Relaxed structures: I41/amd Sn(110) on Fm-3m Co2MnAl(100)

5 cells of Sn(110) on 4 of Co2MnAl(100), with [1-10] along [011]; the film is strained by +0.3% and −3.3% in the plane and +1.5% along its normal. The learned potential PET-MAD placed the film on the substrate, for up to three pairs of terminations. DFT then relaxed up to 6 Å on each side of the interface, with the rest of the substrate held and the rest of the film rigid, and the same atoms of each slab alone.

The interface (Al20Co40Mn20Sn30), relaxed in r2SCAN+rVV10:
110
Lattice="-7.984 0 0 -3.992 -7.984 0 0 0 38.4" pbc="T T F"
Mn -9.98 -5.988 6.653
Mn -5.988 -5.988 6.653
Al -7.984 -3.992 6.653
Al -3.992 -3.992 6.653
Mn -5.988 -1.996 6.653
Mn -1.996 -1.996 6.653
Al -3.992 0 6.653
Al 0 0 6.653
Co -7.984 -5.988 8.064
Co -3.992 -5.988 8.064
Co -5.988 -3.992 8.064
Co -1.996 -3.992 8.064
Co -7.984 -1.996 8.064
Co -3.992 -1.996 8.064
Co -5.988 0 8.064
Co -1.996 0 8.064
Al -9.98 -5.988 9.476
Al -5.988 -5.988 9.476
Mn -7.984 -3.992 9.476
Mn -3.992 -3.992 9.476
Al -5.988 -1.996 9.476
Al -1.996 -1.996 9.476
Mn -3.992 0 9.476
Mn 0 0 9.476
Co -7.984 -5.988 10.887
Co -3.992 -5.988 10.887
Co -5.988 -3.992 10.887
Co -1.996 -3.992 10.887
Co -7.984 -1.996 10.887
Co -3.992 -1.996 10.887
Co -5.988 0 10.887
Co -1.996 0 10.887
Mn -9.98 -5.988 12.298
Mn -5.988 -5.988 12.298
Al -7.984 -3.992 12.298
Al -3.992 -3.992 12.298
Mn -5.988 -1.996 12.298
Mn -1.996 -1.996 12.298
Al -3.992 0 12.298
Al 0 0 12.298
Co -7.984 -5.988 13.71
Co -3.992 -5.988 13.71
Co -5.988 -3.992 13.71
Co -1.996 -3.992 13.71
Co -7.984 -1.996 13.71
Co -3.992 -1.996 13.71
Co -5.988 0 13.71
Co -1.996 0 13.71
Al -9.979 -5.984 15.121
Al -5.987 -5.987 15.116
Mn -7.987 -3.99 15.123
Mn -3.989 -3.995 15.121
Al -5.991 -1.996 15.118
Al -1.994 -2.001 15.12
Mn -7.983 -0.002 15.115
Mn -3.992 0 15.118
Co -7.983 -5.987 16.543
Co -3.991 -6.004 16.542
Co -5.99 -3.993 16.526
Co -7.984 -1.987 16.55
Co -3.995 -1.996 16.537
Co -6.005 0 16.532
Co -1.98 0 16.527
Co -9.975 -3.992 16.562
Mn -5.977 -6.007 17.95
Al -4.016 -3.989 17.916
Mn -1.99 -1.966 17.947
Al -3.994 -0.007 17.898
Al -3.991 -7.981 17.983
Mn -9.988 -6.013 17.956
Al -7.946 -3.997 17.951
Mn -5.996 -1.987 17.958
Co -5.951 -4.003 19.301
Co -2.025 -3.976 19.332
Co -7.988 -6.095 19.364
Co -3.986 -5.882 19.427
Co -8.001 -2.042 19.401
Co -3.978 -1.92 19.392
Co -6.14 -7.978 19.488
Co -5.849 -0.022 19.474
Sn -3.99 -7.97 20.973
Sn -9.875 -5.801 21.061
Sn -6.11 -5.747 21.071
Sn -5.937 -2.26 21.064
Sn -2.058 -2.182 21.098
Sn -4.062 -4.727 23.185
Sn -7.996 -6.309 23.336
Sn -7.982 -3.101 23.291
Sn -4.01 -1.525 23.257
Sn -11.881 -7.856 23.823
Sn -10.162 -5.93 25.439
Sn -2.186 -2.814 25.423
Sn -6.183 -7.631 25.518
Sn -6.133 -4.492 25.456
Sn -6.087 -1.427 25.519
Sn -4.243 -6.56 27.534
Sn -8.235 -4.964 27.534
Sn -4.243 -3.367 27.534
Sn -8.235 -1.77 27.534
Sn -4.243 -0.173 27.534
Sn -10.23 -7.371 29.677
Sn -6.238 -5.774 29.677
Sn -2.246 -4.177 29.677
Sn -6.238 -2.58 29.677
Sn -2.246 -0.984 29.677
Sn -8.235 -6.567 31.715
Sn -4.243 -4.971 31.715
Sn -8.235 -3.374 31.715
Sn -4.243 -1.777 31.715
Sn -0.251 -0.18 31.715

The strained slab of I41/amd Sn(110) alone (Sn30), relaxed in r2SCAN+rVV10:
30
Lattice="-7.984 0 0 -3.992 -7.984 0 0 0 24" pbc="T T F"
Sn -10.615 -6.745 6.789
Sn -6.624 -5.148 6.791
Sn -2.631 -3.552 6.79
Sn -6.624 -1.956 6.789
Sn -2.633 -0.358 6.79
Sn -8.409 -6.595 8.754
Sn -4.415 -4.998 8.753
Sn -8.407 -3.401 8.754
Sn -4.416 -1.805 8.753
Sn -0.423 -0.207 8.752
Sn -6.377 -6.884 10.988
Sn -10.369 -5.287 10.988
Sn -6.377 -3.69 10.988
Sn -2.385 -2.093 10.988
Sn -6.377 -0.496 10.988
Sn -4.231 -6.526 13.019
Sn -8.223 -4.929 13.019
Sn -4.231 -3.332 13.019
Sn -8.223 -1.736 13.019
Sn -4.231 -0.139 13.019
Sn -10.217 -7.337 15.163
Sn -6.225 -5.74 15.163
Sn -2.233 -4.143 15.163
Sn -6.225 -2.546 15.163
Sn -2.233 -0.949 15.163
Sn -8.223 -6.533 17.201
Sn -4.231 -4.936 17.201
Sn -8.223 -3.34 17.201
Sn -4.231 -1.743 17.201
Sn -0.239 -0.146 17.201

The interface (Al20Co40Mn20Sn30), relaxed in r2SCAN+rVV10:
110
Lattice="-7.984 0 0 -3.992 -7.984 0 0 0 38.4" pbc="T T F"
Co -7.984 -5.988 6.513
Co -3.992 -5.988 6.513
Co -5.988 -3.992 6.513
Co -1.996 -3.992 6.513
Co -7.984 -1.996 6.513
Co -3.992 -1.996 6.513
Co -5.988 0 6.513
Co -1.996 0 6.513
Al -9.98 -5.988 7.925
Al -5.988 -5.988 7.925
Mn -7.984 -3.992 7.925
Mn -3.992 -3.992 7.925
Al -5.988 -1.996 7.925
Al -1.996 -1.996 7.925
Mn -3.992 0 7.925
Mn 0 0 7.925
Co -7.984 -5.988 9.336
Co -3.992 -5.988 9.336
Co -5.988 -3.992 9.336
Co -1.996 -3.992 9.336
Co -7.984 -1.996 9.336
Co -3.992 -1.996 9.336
Co -5.988 0 9.336
Co -1.996 0 9.336
Mn -9.98 -5.988 10.747
Mn -5.988 -5.988 10.747
Al -7.984 -3.992 10.747
Al -3.992 -3.992 10.747
Mn -5.988 -1.996 10.747
Mn -1.996 -1.996 10.747
Al -3.992 0 10.747
Al 0 0 10.747
Co -7.984 -5.988 12.159
Co -3.992 -5.988 12.159
Co -5.988 -3.992 12.159
Co -1.996 -3.992 12.159
Co -7.984 -1.996 12.159
Co -3.992 -1.996 12.159
Co -5.988 0 12.159
Co -1.996 0 12.159
Al -9.98 -5.988 13.57
Al -5.988 -5.988 13.57
Mn -7.984 -3.992 13.57
Mn -3.992 -3.992 13.57
Al -5.988 -1.996 13.57
Al -1.996 -1.996 13.57
Mn -3.992 0 13.57
Mn 0 0 13.57
Co -7.984 -5.987 14.988
Co -3.992 -5.988 14.998
Co -5.987 -3.992 14.983
Co -1.998 -3.992 14.983
Co -7.984 -1.997 14.993
Co -3.994 -1.996 14.994
Co -5.99 -0.001 14.982
Co -1.995 0 14.983
Al -7.987 -7.976 16.384
Mn -9.973 -5.987 16.396
Mn -5.996 -5.989 16.397
Al -7.983 -3.998 16.385
Al -3.994 -3.989 16.39
Mn -5.992 -1.997 16.395
Mn -1.995 -1.995 16.393
Al -7.984 -0.005 16.389
Co -9.978 -7.98 17.837
Co -3.993 -5.994 17.794
Co -9.974 -3.985 17.832
Co -5.995 -3.999 17.84
Co -7.985 -2.014 17.823
Co -3.996 -1.976 17.806
Co -2.004 -0.002 17.829
Co -7.983 -5.986 17.853
Al -10.052 -5.974 19.206
Al -5.914 -6.006 19.213
Mn -3.994 -3.976 19.216
Al -5.975 -1.996 19.204
Al -2.019 -1.989 19.206
Mn -7.984 -0.017 19.228
Mn -7.995 -7.979 19.264
Mn -7.98 -3.998 19.273
Sn -7.982 -5.949 21.376
Sn -8.098 -2.475 21.508
Sn -3.907 -1.306 21.624
Sn -4.1 -7.387 21.84
Sn -3.949 -4.367 21.875
Sn -9.903 -6.598 23.631
Sn -6.066 -1.828 23.596
Sn -6.159 -5.044 23.655
Sn -1.956 -3.367 23.755
Sn -2.099 -0.254 23.772
Sn -4.063 -5.896 25.827
Sn -4.074 -2.752 25.842
Sn -8.062 -7.525 25.879
Sn -8.059 -4.309 25.878
Sn -8.051 -1.073 25.85
Sn -6.082 -6.651 27.901
Sn -10.074 -5.054 27.901
Sn -6.082 -3.457 27.901
Sn -2.09 -1.86 27.901
Sn -6.082 -0.263 27.901
Sn -4.085 -7.461 30.044
Sn -8.077 -5.864 30.044
Sn -4.085 -4.267 30.044
Sn -8.077 -2.671 30.044
Sn -4.085 -1.074 30.044
Sn -10.074 -6.658 32.082
Sn -6.082 -5.061 32.082
Sn -2.09 -3.464 32.082
Sn -6.082 -1.867 32.082
Sn -2.09 -0.27 32.082
